Relaxed point defects in Bi2TeO5 (Aem2)

Each is one defect in a periodic cell, named by the atoms that it adds and removes. Nearby atoms may have rearranged, and its site needn't be the most stable one. Unless it was free, the lattice is the bulk crystal's, which may come from another functional.

O in place of one Bi atom (Bi23O61Te12, charge +2, atomic moments summing to 0.9 μB), loosely relaxed in r2SCAN+rVV10:
96
Lattice="-11.541 0 0 0 8.2212 8.2459 0 8.2212 -8.2459" pbc="T T T"
O -8.792 8.783 -7.605
O -11.483 8.134 -6.939
Te -7.34 6.856 -5.789
Te -4.133 9.625 -5.789
Bi -1.319 6.746 -5.749
Bi -10.237 9.513 -5.746
O -2.538 9.029 -5.014
O -8.898 7.422 -4.917
O -11.467 5.516 -4.406
O -6.625 5.757 -4.442
O -4.765 10.653 -4.368
O -11.483 10.984 -4.338
O -11.495 8.225 -4.178
O -3.378 5.659 -4.122
O -8.69 11.246 -3.766
O -2.288 12.614 -3.633
O -9.239 4.076 -3.535
Te -4.238 6.94 -3.057
Te -7.558 9.859 -3.124
Bi -10.245 6.831 -2.995
Bi -4.259 12.39 -2.97
Bi -7.26 4.096 -2.876
Bi -1.231 9.518 -2.95
Bi -1.404 4.122 -2.839
Bi -10.329 12.336 -2.832
O -2.67 7.485 -2.174
O -8.846 8.911 -2.179
O -5.011 5.848 -1.755
O -6.546 13.928 -1.787
O -4.939 2.479 -1.724
O -0.077 5.478 -1.665
O -6.65 10.664 -1.709
O -11.401 10.875 -1.712
O -11.492 13.687 -1.691
O -0.144 2.717 -1.648
O -8.262 2.516 -1.351
O -0.029 8.192 -1.428
O -3.282 10.805 -1.352
O -3.321 13.893 -1.323
O -8.156 5.543 -1.215
O -9.221 12.316 -0.962
O -2.41 4.447 -0.879
Te -7.398 1.151 -0.436
Te -7.219 6.961 -0.366
Bi -10.346 4.075 -0.318
Te -4.223 9.563 -0.314
Te -4.239 15.144 -0.285
Bi -1.247 1.284 -0.193
Bi -1.324 6.716 -0.23
Bi -10.298 9.557 -0.195
Bi -7.266 12.302 -0.158
Bi -10.315 14.989 -0.203
Bi -4.367 4.253 -0.108
Bi -1.375 12.29 -0.072
O -2.752 8.898 0.627
O -2.725 15.755 0.635
O -8.687 7.57 0.665
O -6.225 6.084 0.936
O -4.954 10.703 0.998
O -0.182 10.84 1.043
O -0.116 13.747 1.028
O -5.013 14.048 1.033
O -11.357 2.629 1.087
O -11.374 5.459 1.099
O -6.685 2.576 1.165
O -11.492 8.184 1.329
O -3.317 2.685 1.352
O -3.357 5.629 1.413
O -8.21 10.814 1.382
O -8.236 13.818 1.385
O -8.716 3.513 1.651
O -7.419 3.639 1.76
O -2.368 12.544 1.896
Bi -10.183 6.889 2.506
Te -4.233 6.913 2.471
Te -7.329 9.535 2.452
Bi -1.282 9.492 2.516
Bi -1.208 4.081 2.645
Bi -4.328 12.361 2.571
Bi -10.254 12.292 2.732
O -2.589 7.403 3.287
O -8.881 8.943 3.335
O -6.63 10.633 3.806
O -11.473 10.844 3.83
O -11.425 5.383 3.891
O -4.927 5.876 3.872
O -11.508 8.116 4.031
O -3.363 10.817 4.102
O -8.995 5.916 4.875
Bi -1.341 6.724 5.199
Te -7.351 6.759 5.162
Bi -10.33 9.587 5.232
Te -4.228 9.57 5.214
O -2.672 8.972 6.078
O -8.123 8.03 6.389
O -11.535 8.185 6.822

O in place of one Bi atom (Bi23O61Te12, charge -2, atomic moments summing to 0.9 μB), loosely relaxed in r2SCAN+rVV10:
96
Lattice="-11.541 0 0 0 8.2212 8.2459 0 8.2212 -8.2459" pbc="T T T"
O -8.558 8.93 -7.434
O -11.528 8.182 -6.916
Bi -1.259 6.801 -5.765
Te -7.267 6.929 -5.764
Te -4.24 9.561 -5.822
Bi -10.183 9.604 -5.739
O -2.663 8.94 -4.985
O -8.79 7.473 -4.828
O -11.423 5.517 -4.49
O -0.196 10.835 -4.529
O -6.515 5.826 -4.428
O -4.888 10.578 -4.397
O -3.401 5.609 -4.156
O -11.531 8.149 -4.137
O -8.638 10.584 -3.717
O -2.418 12.555 -3.741
O -9.19 4.25 -3.533
Te -4.265 6.895 -3.097
Bi -10.25 6.745 -3.009
Bi -1.219 9.539 -3.007
Bi -4.383 12.388 -3.047
Te -7.391 9.475 -2.945
Bi -10.125 12.323 -2.928
Bi -7.218 4.138 -2.836
Bi -1.48 4.094 -2.83
O -2.714 7.427 -2.187
O -8.621 8.547 -1.88
O -4.975 2.533 -1.808
O -0.183 5.494 -1.772
O -5.039 5.8 -1.792
O -0.242 2.68 -1.733
O -11.345 10.808 -1.738
O -11.428 13.791 -1.745
O -6.556 14.074 -1.704
O -6.647 10.623 -1.643
O -11.539 8.131 -1.404
O -3.4 10.889 -1.429
O -3.42 13.823 -1.414
O -8.112 2.638 -1.224
O -8.085 5.594 -1.166
O -2.451 4.372 -0.875
O -9.155 12.542 -0.909
Bi -10.244 4.092 -0.37
Te -4.209 9.579 -0.367
Te -7.152 1.303 -0.282
Bi -1.312 6.715 -0.269
Te -7.133 6.963 -0.274
Bi -10.25 14.968 -0.285
Te -4.212 15.128 -0.34
Bi -1.2 1.306 -0.174
Bi -10.306 9.522 -0.227
Bi -7.223 12.378 -0.174
Bi -1.287 12.301 -0.13
Bi -4.426 4.173 -0.049
O -2.655 9.025 0.504
O -2.623 15.626 0.509
O -8.537 7.556 0.832
O -11.207 2.605 0.907
O -11.312 5.533 0.912
O -6.186 2.305 0.955
O -6.122 5.975 0.967
O -4.965 10.64 0.991
O -0.115 10.875 1.019
O -0.09 13.709 1.028
O -4.965 14.061 1.02
O -11.493 8.208 1.337
O -3.349 2.661 1.418
O -8.164 10.819 1.368
O -8.137 13.864 1.436
O -3.375 5.586 1.478
O -8.946 4.566 1.601
O -2.38 12.368 1.813
Te -4.279 6.934 2.434
Bi -10.174 6.801 2.471
Te -7.326 9.546 2.462
Bi -1.242 9.559 2.498
Bi -4.322 12.326 2.513
O -9.364 3.781 2.596
Bi -1.335 4.091 2.602
Bi -10.205 12.299 2.696
O -2.683 7.508 3.287
O -8.876 8.989 3.348
O -0.149 5.55 3.689
O -6.636 10.681 3.806
O -11.418 10.872 3.778
O -4.988 5.965 3.867
O -11.529 8.19 4.101
O -3.384 10.77 4.055
O -8.519 5.735 4.402
Bi -1.317 6.732 5.161
Te -7.387 6.932 5.224
Te -4.277 9.557 5.184
Bi -10.324 9.567 5.284
O -2.768 8.977 6.118
O -8.711 7.743 6.286
O -11.499 8.249 6.847

O in place of one Bi atom (Bi23O61Te12, charge -4, atomic moments summing to 0.8 μB), loosely relaxed in r2SCAN+rVV10:
96
Lattice="-11.541 0 0 0 8.2212 8.2459 0 8.2212 -8.2459" pbc="T T T"
O -11.51 8.129 -6.933
Bi -1.29 6.778 -5.782
Te -7.302 6.885 -5.839
Te -4.324 9.491 -5.795
Bi -10.382 9.709 -5.774
O -8.773 7.45 -4.856
O -2.831 8.86 -4.887
O -11.403 5.524 -4.553
O -6.494 5.718 -4.602
O -5.073 10.498 -4.403
O -0.148 10.913 -4.364
O -0.11 8.229 -4.191
O -3.348 5.727 -4.079
O -7.992 10.773 -4.13
O -9.15 4.014 -3.745
O -2.41 11.976 -3.561
Bi -7.259 4.142 -2.951
Bi -10.416 6.893 -2.968
Te -4.358 6.902 -3.018
Te -7.422 9.43 -2.992
Bi -1.388 9.704 -3
Bi -1.381 4.091 -2.864
Bi -4.346 12.212 -2.933
Bi -10.246 12.259 -2.947
O -9.155 9.172 -2.36
O -3.023 7.66 -1.975
O -0.44 5.719 -1.877
O -0.205 2.614 -1.848
O -4.966 5.625 -1.781
O -8.048 6.142 -1.837
O -5.063 2.306 -1.722
O -11.528 10.927 -1.699
O -11.329 13.769 -1.744
O -6.605 13.964 -1.675
O -6.657 10.477 -1.617
O -8.153 2.58 -1.481
O -11.534 8.251 -1.391
O -3.444 13.774 -1.352
O -3.46 10.711 -1.308
O -2.448 3.793 -0.938
O -9.214 12.055 -0.81
Te -4.318 15.107 -0.366
Te -7.374 1.344 -0.325
Bi -1.327 1.511 -0.324
Bi -10.274 9.714 -0.278
Bi -4.365 4.057 -0.164
Bi -1.249 6.88 -0.167
Te -4.336 9.482 -0.204
Bi -10.309 15.112 -0.208
Te -7.316 6.622 -0.117
Bi -7.276 12.231 -0.145
Bi -1.366 12.336 -0.139
O -8.185 8.169 0.475
O -8.93 0.816 0.553
O -2.842 15.736 0.579
O -2.827 8.929 0.731
O -8.449 5.417 0.766
O -0.169 13.763 0.945
O -6.712 2.522 0.996
O -0.245 10.877 1.005
O -5.095 14.074 1.01
O -0.12 5.469 1.089
O -4.998 10.729 1.058
O -0.212 2.582 1.22
O -3.325 5.549 1.242
O -5.959 6.1 1.209
O -11.448 8.186 1.296
O -8.201 13.849 1.346
O -3.464 2.595 1.448
O -8.122 10.858 1.595
O -2.414 12.592 1.823
Bi -10.198 6.333 2.341
Te -4.105 6.811 2.42
Bi -1.309 4.084 2.514
Bi -7.516 4.161 2.523
Bi -1.13 9.422 2.547
Te -7.158 9.526 2.507
O -9.597 4.041 2.623
Bi -10.2 12.314 2.582
Bi -4.333 12.415 2.57
O -2.39 7.14 3.163
O -8.54 8.81 3.522
O -11.295 10.807 3.67
O -4.768 5.695 3.787
O -6.427 10.69 3.847
O -0.066 5.438 3.858
O -11.487 8.199 4.131
O -3.424 10.882 4.13
O -8.194 5.7 4.231
Te -4.33 9.549 5.097
Bi -1.18 6.831 5.244
Te -7.25 6.938 5.256
Bi -10.239 9.65 5.275
O -2.822 8.859 5.959
O -8.677 7.631 6.226
O -11.515 8.244 6.833

O in place of one Te atom (Bi24O61Te11, charge +2), loosely relaxed in r2SCAN+rVV10:
96
Lattice="-11.541 0 0 0 8.2212 8.2459 0 8.2212 -8.2459" pbc="T T T"
O -8.699 8.895 -7.551
O -0.058 8.251 -6.936
Te -4.199 9.575 -5.861
Te -7.359 6.906 -5.769
Bi -10.27 9.624 -5.781
Bi -1.287 6.841 -5.725
O -9.065 7.173 -5.125
O -2.671 9.012 -4.931
O -4.958 10.721 -4.588
O -6.694 5.735 -4.475
O -0.016 10.941 -4.461
O -11.406 5.561 -4.413
O -0.045 8.249 -4.176
O -3.383 5.654 -4.034
O -8.594 10.566 -3.873
O -9.202 3.858 -3.612
O -2.303 12.1 -3.609
Bi -10.358 6.909 -2.99
Te -4.246 6.956 -2.995
Bi -1.318 9.704 -3.005
O -7.948 9.753 -2.985
Bi -7.25 4.065 -2.896
Bi -1.34 4.164 -2.861
Bi -4.279 12.233 -2.936
Bi -10.245 12.357 -2.903
O -8.789 8.986 -2.287
O -2.69 7.549 -2.15
O -4.953 2.434 -1.692
O -0.136 2.705 -1.725
O -0.115 5.611 -1.747
O -11.392 10.958 -1.707
O -11.349 13.783 -1.719
O -6.473 13.975 -1.742
O -5.004 5.883 -1.647
O -3.355 13.872 -1.485
O -8.191 5.61 -1.412
O -0.007 8.273 -1.413
O -8.212 2.6 -1.3
O -3.22 10.894 -1.132
O -9.007 12.411 -0.991
O -2.333 4.377 -0.883
O -5.978 10.956 -0.948
Te -4.355 14.984 -0.37
Te -7.258 1.33 -0.306
Bi -1.239 1.383 -0.263
Te -7.336 6.848 -0.294
Bi -1.353 6.812 -0.271
Bi -4.271 4.156 -0.167
Bi -10.379 9.631 -0.195
Te -4.314 9.679 -0.19
Bi -7.124 12.478 -0.19
Bi -10.268 15.073 -0.233
Bi -10.222 4.126 -0.067
Bi -1.376 12.39 -0.104
O -8.908 7.432 0.516
O -2.819 8.796 0.63
O -5.234 13.637 0.707
O -2.964 15.473 0.766
O -6.466 2.448 0.992
O -11.425 2.658 1.011
O -0.195 10.895 0.984
O -11.391 5.571 1.083
O -6.689 5.686 1.072
O -0.111 13.798 1.056
O -8.03 13.909 1.174
O -3.29 2.6 1.3
O -0.007 8.28 1.32
O -3.354 5.622 1.429
O -4.825 10.424 1.474
O -7.876 11.192 1.461
O -9.157 3.775 1.884
O -2.369 12.375 1.89
Te -7.251 9.672 2.394
Bi -7.194 4.038 2.501
Bi -10.306 6.939 2.506
Te -4.223 6.891 2.5
Bi -1.357 9.605 2.478
Bi -1.297 4.128 2.667
Bi -4.286 12.288 2.669
Bi -10.228 12.373 2.663
O -8.94 9.25 3.09
O -2.682 7.489 3.369
O -11.467 10.944 3.721
O -0.071 5.543 3.836
O -4.916 5.745 3.834
O -6.525 10.532 3.892
O -0.022 8.282 4.035
O -8.199 5.484 4.18
O -3.345 10.848 4.202
Te -7.297 6.812 5.149
Bi -10.226 9.782 5.141
Te -4.245 9.542 5.217
Bi -1.222 6.924 5.285
O -8.756 7.491 6.075
O -2.718 8.928 6.105
O -11.539 8.21 6.829

O in place of one Te atom (Bi24O61Te11, charge -2), loosely relaxed in r2SCAN+rVV10:
96
Lattice="-11.541 0 0 0 8.2212 8.2459 0 8.2212 -8.2459" pbc="T T T"
O -0.046 8.279 -6.927
Te -4.303 9.501 -5.783
Te -7.427 6.918 -5.748
Bi -1.237 6.924 -5.685
Bi -10.211 9.702 -5.71
O -9.075 7.346 -5.013
O -2.808 8.913 -4.819
O -5.073 10.631 -4.508
O -0.076 10.946 -4.466
O -11.409 5.563 -4.413
O -6.727 5.779 -4.421
O -0.083 8.24 -4.178
O -3.4 5.656 -4.124
O -8.433 10.732 -4.131
O -2.376 11.947 -3.663
O -9.157 3.854 -3.606
O -8.044 9.735 -3.103
Te -4.229 6.905 -2.996
Bi -10.322 6.99 -2.967
Bi -1.358 9.779 -3.012
Bi -7.219 4.073 -2.908
Bi -10.166 12.343 -2.877
Bi -1.3 4.179 -2.824
Bi -4.359 12.151 -2.84
O -9.293 9.262 -2.581
O -2.669 7.458 -2.158
O -6.487 13.898 -1.781
O -5.028 2.32 -1.663
O -0.073 2.748 -1.718
O -0.163 5.609 -1.673
O -4.905 5.734 -1.682
O -11.482 11.033 -1.696
O -11.313 13.844 -1.684
O -8.145 5.619 -1.394
O -11.5 8.315 -1.402
O -3.355 13.808 -1.379
O -8.121 2.592 -1.307
O -5.75 10.82 -1.295
O -3.178 10.847 -1.323
O -9.009 11.915 -1.025
O -2.364 3.846 -0.868
Bi -10.153 9.817 -0.376
Te -7.246 1.287 -0.293
Bi -1.296 1.504 -0.253
Te -7.238 6.832 -0.28
Te -4.323 9.66 -0.344
Te -4.237 15.076 -0.32
Bi -1.222 7.016 -0.19
Bi -7.084 12.244 -0.172
Bi -10.304 15.183 -0.165
Bi -4.294 4.037 -0.14
Bi -10.222 4.159 -0.066
Bi -1.301 12.398 -0.112
O -2.656 9.051 0.548
O -8.76 0.734 0.647
O -8.743 7.53 0.568
O -2.743 15.699 0.602
O -6.458 2.362 1.046
O -11.444 2.733 1.027
O -11.347 5.617 1.049
O -0.072 10.964 1.004
O -4.963 13.956 1.004
O -6.618 5.654 1.052
O -0.113 13.809 1.085
O -4.92 10.496 1.267
O -8.156 13.894 1.325
O -3.369 2.531 1.414
O -3.358 5.579 1.4
O -0.028 8.273 1.373
O -8.065 10.796 1.421
O -9.154 3.794 1.9
O -2.374 12.122 1.866
Te -4.264 6.871 2.431
Bi -1.378 9.736 2.374
Te -7.246 9.492 2.473
Bi -10.335 6.95 2.56
Bi -4.313 12.288 2.598
Bi -7.217 3.958 2.656
Bi -1.345 4.133 2.667
Bi -10.225 12.387 2.677
O -2.779 7.522 3.361
O -8.808 8.962 3.353
O -0.209 5.613 3.774
O -5.008 5.782 3.758
O -6.496 10.558 3.839
O -11.431 10.944 3.767
O -8.161 5.584 4.132
O -11.494 8.252 4.118
O -3.416 10.865 4.216
Te -7.239 6.835 5.188
Te -4.252 9.513 5.202
Bi -10.223 9.747 5.207
Bi -1.193 6.943 5.323
O -2.707 8.958 6.089
O -8.705 7.455 6.16
O -11.532 8.298 6.841

O in place of one Te atom (Bi24O61Te11, charge -4), loosely relaxed in r2SCAN+rVV10:
96
Lattice="-11.541 0 0 0 8.2212 8.2459 0 8.2212 -8.2459" pbc="T T T"
O -8.568 8.799 -7.451
O -0.039 8.165 -6.92
Te -4.295 9.546 -5.851
Bi -1.234 6.771 -5.767
Te -7.344 6.906 -5.671
Bi -10.141 9.506 -5.632
O -8.985 7.254 -4.896
O -2.784 8.922 -4.945
O -8.616 10.946 -4.691
O -5.02 10.631 -4.518
O -0.093 10.793 -4.527
O -11.377 5.496 -4.437
O -6.61 5.73 -4.379
O -3.414 5.655 -4.093
O -0.12 8.133 -4.141
O -2.34 11.977 -3.663
O -9.163 3.899 -3.594
Te -4.313 6.939 -3.069
Bi -1.355 9.694 -3.015
Bi -7.227 4.05 -2.884
Bi -1.384 4.097 -2.855
Bi -10.391 6.897 -2.938
Bi -4.357 12.168 -2.858
Bi -9.916 12.053 -2.828
O -2.813 7.545 -2.156
O -9.04 9.03 -2.243
O -0.188 2.665 -1.752
O -0.232 5.57 -1.77
O -8.692 10.412 -1.814
O -11.349 13.766 -1.761
O -4.991 2.431 -1.693
O -5.056 5.827 -1.747
O -11.439 10.869 -1.693
O -6.366 14.022 -1.715
O -8.125 5.601 -1.375
O -0.135 8.18 -1.393
O -5.674 10.946 -1.374
O -3.361 13.758 -1.355
O -8.193 2.511 -1.265
O -3.128 10.81 -1.321
O -2.449 4.311 -0.914
O -9.025 12.801 -0.936
Te -7.248 6.989 -0.436
Te -4.339 9.68 -0.362
Te -7.203 1.273 -0.265
Bi -10.283 9.497 -0.298
Bi -10.139 14.868 -0.317
Te -4.213 15.077 -0.344
Bi -1.101 1.305 -0.152
Bi -10.163 4.16 -0.206
Bi -1.405 6.806 -0.238
Bi -7.102 12.319 -0.159
Bi -4.367 4.18 -0.131
Bi -1.271 12.296 -0.144
O -8.74 7.559 0.561
O -2.783 8.958 0.61
O -2.687 15.642 0.571
O -11.448 5.509 0.918
O -6.348 6.023 0.888
O -6.484 2.475 0.992
O -11.083 2.575 0.967
O -0.169 10.852 1.037
O -5.008 14.017 1.004
O -0.024 13.681 1.056
O -4.923 10.593 1.209
O -3.406 2.594 1.329
O -0.122 8.087 1.352
O -8.114 10.822 1.419
O -8.048 13.87 1.407
O -3.412 5.59 1.496
O -9.015 4.725 1.557
O -2.387 12.405 1.836
Bi -10.275 6.689 2.402
Bi -1.339 9.523 2.434
Te -4.306 6.952 2.451
Te -7.276 9.506 2.452
Bi -7.322 4.044 2.612
Bi -4.309 12.329 2.572
Bi -1.334 4.011 2.679
Bi -10.214 12.284 2.664
O -2.792 7.539 3.392
O -8.801 8.924 3.351
O -0.23 5.56 3.669
O -11.418 10.862 3.746
O -5.066 5.905 3.809
O -6.524 10.564 3.826
O -11.532 8.215 4.109
O -3.39 10.825 4.178
O -8.144 5.569 4.278
Te -7.194 6.879 5.216
Te -4.237 9.53 5.239
Bi -10.284 9.646 5.218
Bi -1.168 6.83 5.284
O -8.628 7.556 6.214
O -2.727 8.962 6.168
O -11.48 8.21 6.827

O in place of one Te atom (Bi24O61Te11, charge +1, atomic moments summing to 0.9 μB), loosely relaxed in r2SCAN+rVV10:
96
Lattice="-11.541 0 0 0 8.2212 8.2459 0 8.2212 -8.2459" pbc="T T T"
O -0.087 8.314 -6.926
Te -7.403 6.848 -5.822
Te -4.26 9.506 -5.782
Bi -10.264 9.718 -5.776
Bi -1.27 6.954 -5.661
O -9.111 7.048 -5.166
O -2.723 8.966 -4.853
O -6.692 5.673 -4.558
O -5.007 10.654 -4.508
O -0.068 10.968 -4.467
O -11.441 5.579 -4.371
O -3.342 5.653 -4.082
O -0.046 8.275 -4.14
O -8.36 10.603 -4.022
O -9.187 3.883 -3.589
O -2.34 12.057 -3.625
O -7.811 9.63 -3.189
Bi -10.364 6.921 -2.952
Te -4.213 6.908 -2.99
Bi -1.33 9.772 -3.006
Bi -7.234 4.076 -2.889
Bi -4.311 12.216 -2.916
Bi -10.249 12.418 -2.891
Bi -1.325 4.184 -2.836
O -8.743 9.06 -2.412
O -2.683 7.518 -2.125
O -6.532 13.909 -1.763
O -5.046 2.362 -1.67
O -0.057 2.769 -1.719
O -0.174 5.642 -1.685
O -4.913 5.754 -1.68
O -11.415 11.009 -1.692
O -11.373 13.834 -1.672
O -3.365 13.861 -1.463
O -8.147 5.641 -1.433
O -11.502 8.328 -1.389
O -8.173 2.618 -1.298
O -3.266 10.919 -1.237
O -5.954 10.939 -1.004
O -9.006 12.099 -0.981
O -2.341 3.847 -0.854
Te -7.261 1.313 -0.313
Bi -1.309 1.576 -0.295
Te -7.287 6.846 -0.281
Te -4.406 14.923 -0.34
Bi -1.254 7.008 -0.187
Bi -10.283 9.745 -0.226
Te -4.287 9.686 -0.233
Bi -7.14 12.41 -0.213
Bi -10.359 15.207 -0.183
Bi -4.286 4.038 -0.143
Bi -1.325 12.426 -0.101
Bi -10.207 4.191 -0.047
O -8.843 7.471 0.52
O -2.672 8.988 0.542
O -8.741 0.709 0.659
O -5.283 13.522 0.671
O -3.092 15.353 0.893
O -6.45 2.387 1.011
O -11.447 2.754 1.023
O -0.083 10.979 1.01
O -11.356 5.642 1.094
O -6.684 5.648 1.057
O -0.157 13.845 1.095
O -8.061 13.883 1.077
O -11.523 8.351 1.315
O -3.357 2.531 1.383
O -3.344 5.606 1.405
O -4.843 10.385 1.443
O -7.84 11.162 1.463
O -9.146 3.749 1.901
O -2.356 12.071 1.888
Te -7.219 9.646 2.402
Bi -1.374 9.77 2.436
Te -4.255 6.87 2.459
Bi -10.315 7.01 2.543
Bi -7.18 4 2.552
Bi -1.322 4.185 2.667
Bi -4.277 12.227 2.673
Bi -10.224 12.445 2.703
O -8.903 9.254 3.118
O -2.768 7.529 3.374
O -0.138 5.618 3.815
O -4.978 5.742 3.781
O -11.467 11.002 3.76
O -6.473 10.536 3.876
O -8.163 5.549 4.093
O -11.539 8.315 4.058
O -3.389 10.829 4.239
Te -7.298 6.822 5.151
Te -4.282 9.504 5.232
Bi -10.223 9.792 5.168
Bi -1.223 6.987 5.299
O -8.793 7.443 6.054
O -2.763 8.93 6.153
O -0.02 8.31 6.815

O in place of one Te atom (Bi24O61Te11, charge -1, atomic moments summing to 0.9 μB), loosely relaxed in r2SCAN+rVV10:
96
Lattice="-11.541 0 0 0 8.2212 8.2459 0 8.2212 -8.2459" pbc="T T T"
O -0.038 8.293 -6.897
Te -4.298 9.519 -5.785
Te -7.419 6.914 -5.747
Bi -1.259 6.937 -5.689
Bi -10.261 9.675 -5.737
O -9.029 7.394 -4.959
O -2.795 8.928 -4.833
O -5.059 10.652 -4.508
O -0.097 10.937 -4.482
O -11.396 5.581 -4.419
O -6.708 5.772 -4.427
O -0.049 8.267 -4.16
O -3.402 5.654 -4.144
O -8.347 10.621 -3.998
O -9.165 3.88 -3.625
O -2.373 11.976 -3.639
O -7.831 9.673 -3.122
Bi -10.362 6.925 -2.963
Te -4.225 6.9 -3.008
Bi -1.361 9.781 -3.011
Bi -7.22 4.074 -2.92
Bi -10.178 12.369 -2.855
Bi -1.328 4.164 -2.842
Bi -4.367 12.165 -2.841
O -8.812 9.081 -2.399
O -2.655 7.432 -2.171
O -6.493 13.897 -1.763
O -5.036 2.333 -1.678
O -0.096 2.743 -1.736
O -0.188 5.613 -1.699
O -4.914 5.729 -1.702
O -11.444 10.992 -1.725
O -11.309 13.829 -1.692
O -8.168 5.621 -1.392
O -11.501 8.312 -1.396
O -3.35 13.819 -1.364
O -8.153 2.595 -1.322
O -5.787 10.813 -1.301
O -3.2 10.858 -1.316
O -9.001 11.912 -1.039
O -2.369 3.837 -0.887
Te -7.269 1.304 -0.299
Bi -1.316 1.523 -0.275
Te -7.27 6.853 -0.302
Te -4.343 9.662 -0.349
Bi -10.244 9.791 -0.265
Te -4.237 15.081 -0.302
Bi -4.299 4.042 -0.158
Bi -1.246 7.017 -0.196
Bi -7.097 12.242 -0.164
Bi -10.307 15.178 -0.175
Bi -10.219 4.166 -0.051
Bi -1.341 12.412 -0.121
O -8.781 0.738 0.641
O -8.764 7.515 0.585
O -2.677 9.04 0.551
O -2.744 15.71 0.625
O -6.479 2.405 1.019
O -11.435 2.726 1.02
O -11.362 5.63 1.045
O -6.612 5.674 1.033
O -0.098 10.964 0.989
O -4.959 13.953 1.016
O -0.166 13.833 1.068
O -4.941 10.497 1.258
O -3.371 2.543 1.4
O -3.359 5.599 1.365
O -11.539 8.318 1.356
O -8.123 10.79 1.439
O -8.2 13.894 1.353
O -2.382 12.1 1.849
O -9.138 3.857 1.904
Te -4.251 6.883 2.419
Bi -1.408 9.74 2.387
Te -7.262 9.496 2.476
Bi -7.174 4.072 2.558
Bi -10.342 6.947 2.562
Bi -4.326 12.284 2.59
Bi -1.362 4.14 2.681
Bi -10.21 12.389 2.675
O -2.752 7.504 3.352
O -8.803 8.937 3.378
O -5.004 5.773 3.727
O -11.437 10.948 3.75
O -0.211 5.611 3.784
O -6.507 10.574 3.832
O -8.145 5.58 4.125
O -11.522 8.257 4.11
O -3.407 10.852 4.203
Te -7.248 6.832 5.205
Te -4.261 9.515 5.198
Bi -10.246 9.737 5.203
Bi -1.216 6.942 5.313
O -2.722 8.951 6.094
O -8.733 7.429 6.163
O -0.003 8.289 6.848

O in place of one Te atom (Bi24O61Te11, charge -3, atomic moments summing to 0.9 μB), loosely relaxed in r2SCAN+rVV10:
96
Lattice="-11.541 0 0 0 8.2212 8.2459 0 8.2212 -8.2459" pbc="T T T"
O -8.607 8.829 -7.466
O -11.537 8.147 -6.925
Te -4.271 9.582 -5.856
Bi -1.24 6.795 -5.757
Te -7.367 6.904 -5.681
Bi -10.11 9.515 -5.601
O -9.053 7.175 -4.965
O -2.744 8.982 -4.956
O -8.612 10.98 -4.698
O -5.013 10.656 -4.524
O -0.079 10.795 -4.493
O -11.43 5.465 -4.434
O -6.623 5.746 -4.382
O -3.416 5.638 -4.073
O -0.116 8.122 -4.128
O -9.166 3.937 -3.594
O -2.329 11.961 -3.639
Te -4.297 6.948 -3.065
Bi -10.385 6.837 -2.965
Bi -1.352 9.708 -3.012
Bi -7.222 4.065 -2.881
Bi -1.396 4.079 -2.855
O -8.771 8.879 -2.779
Bi -9.992 12.114 -2.81
Bi -4.362 12.159 -2.85
O -2.777 7.537 -2.165
O -8.769 9.993 -2
O -0.238 5.56 -1.773
O -11.274 13.764 -1.777
O -4.953 2.458 -1.677
O -0.19 2.655 -1.737
O -5.071 5.872 -1.733
O -11.45 10.888 -1.656
O -6.396 14.007 -1.711
O -8.114 5.584 -1.376
O -0.001 8.18 -1.376
O -5.731 10.899 -1.401
O -8.199 2.536 -1.27
O -3.16 10.811 -1.308
O -3.37 13.756 -1.322
O -2.448 4.416 -0.906
O -9.013 12.533 -0.895
Te -7.279 7.008 -0.452
Te -7.22 1.298 -0.257
Bi -1.398 6.78 -0.274
Te -4.362 9.672 -0.346
Bi -10.161 14.907 -0.264
Te -4.207 15.095 -0.326
Bi -10.173 4.158 -0.184
Bi -1.097 1.299 -0.133
Bi -4.367 4.226 -0.121
Bi -10.407 9.543 -0.122
Bi -7.051 12.316 -0.131
Bi -1.329 12.322 -0.132
O -8.843 7.558 0.452
O -2.673 15.674 0.569
O -2.814 8.979 0.65
O -11.463 5.535 0.93
O -6.394 6.1 0.916
O -6.504 2.497 1.003
O -11.103 2.597 1.014
O -0.061 13.698 1.043
O -4.99 14.068 1.049
O -0.236 10.857 1.051
O -4.969 10.622 1.194
O -3.396 2.64 1.323
O -0.062 8.178 1.358
O -8.112 10.82 1.427
O -8.034 13.871 1.373
O -3.406 5.637 1.461
O -9.023 4.757 1.563
O -2.404 12.384 1.843
Bi -10.228 6.686 2.389
Te -4.282 6.971 2.472
Te -7.264 9.509 2.459
Bi -1.377 9.519 2.491
Bi -7.319 4.074 2.617
Bi -4.325 12.333 2.588
Bi -1.309 4.011 2.696
Bi -10.205 12.297 2.684
O -2.728 7.504 3.386
O -8.793 8.913 3.352
O -0.164 5.53 3.702
O -11.407 10.855 3.745
O -5.026 5.898 3.815
O -6.519 10.56 3.835
O -0.002 8.216 4.127
O -3.397 10.81 4.162
O -8.176 5.593 4.276
Te -7.209 6.883 5.231
Bi -10.281 9.634 5.225
Bi -1.149 6.813 5.282
Te -4.227 9.534 5.264
O -8.64 7.554 6.233
O -2.694 8.974 6.16
O -11.466 8.191 6.858
